Relaxed structures: P42/mnm RuO2(110) on P-6m2 MoP(10-10)

1 cell of RuO2(110) on 2 of MoP(10-10), with [001] along [1-210]; the film is strained by +3.8% and +0.6% in the plane and −1.2% along its normal. The learned potential PET-MAD placed the film on the substrate, for up to three pairs of terminations. DFT then relaxed up to 6 Å on each side of the interface, with the rest of the substrate held and the rest of the film rigid, and the same atoms of each slab alone.

The interface (10 Mo, 16 O, 10 P and 8 Ru atoms), relaxed in r2SCAN+rVV10:
44
Lattice="0 3.2292 0 -6.3599 0 0 0 0 38.4" pbc="T T F"
Mo -3.181 3.227 6.627
Mo -0.001 3.227 6.627
P -4.771 1.611 7.33
P -1.591 1.611 7.33
Mo -3.181 1.614 9.234
Mo -0.001 1.614 9.234
P -4.773 0.001 10.16
P -1.593 0.001 10.16
Mo -3.18 0 12.026
Mo 0 0 12.026
P -4.77 1.615 12.958
P -1.59 1.615 12.958
Mo -3.179 1.615 14.821
Mo -0.001 1.615 14.821
P -1.59 0 15.745
P -4.77 0 15.75
Mo -3.156 0 17.575
Mo -0.024 0 17.575
P -4.77 1.615 18.511
P -1.59 1.615 18.775
O -4.77 1.615 20.104
O -2.825 0.001 21.246
O -0.355 0.001 21.246
Ru -1.59 1.615 21.203
Ru -4.77 0 21.371
O -4.769 1.615 22.515
O -1.59 1.615 23.198
O -5.997 0 24.413
O -3.543 0 24.414
Ru -1.59 0 24.377
Ru -4.77 1.615 24.425
O -1.589 1.615 25.602
O -4.773 1.616 26.327
Ru -4.772 0 27.517
O -2.81 0.002 27.524
O -0.376 0.002 27.526
Ru -1.593 1.615 27.537
O -4.773 1.613 28.698
O -1.597 1.613 29.461
Ru -4.779 1.608 30.563
O -5.971 3.223 30.699
O -3.586 3.225 30.701
Ru -1.598 3.227 30.729
O -1.599 1.612 31.777

The strained slab of P42/mnm RuO2(110) alone (16 O and 8 Ru atoms), relaxed in r2SCAN+rVV10:
24
Lattice="0 3.2292 0 -6.3599 0 0 0 0 25.6" pbc="T T F"
O -4.769 1.617 6.999
Ru -4.769 0.002 8.034
O -2.788 0.003 8.101
O -0.39 0.003 8.1
Ru -1.589 1.617 8.226
O -4.767 1.617 9.322
O -1.588 1.617 10.078
O -5.989 0.002 11.234
O -3.548 0.002 11.234
Ru -4.768 1.617 11.227
Ru -1.588 0.002 11.254
O -1.587 1.617 12.437
O -4.771 1.618 13.163
Ru -4.77 0.002 14.353
O -2.808 0.004 14.36
O -0.374 0.004 14.362
Ru -1.591 1.618 14.373
O -4.771 1.615 15.533
O -1.595 1.615 16.297
Ru -4.776 1.611 17.399
O -5.968 3.225 17.535
O -3.583 3.227 17.537
Ru -1.596 0 17.565
O -1.596 1.614 18.613
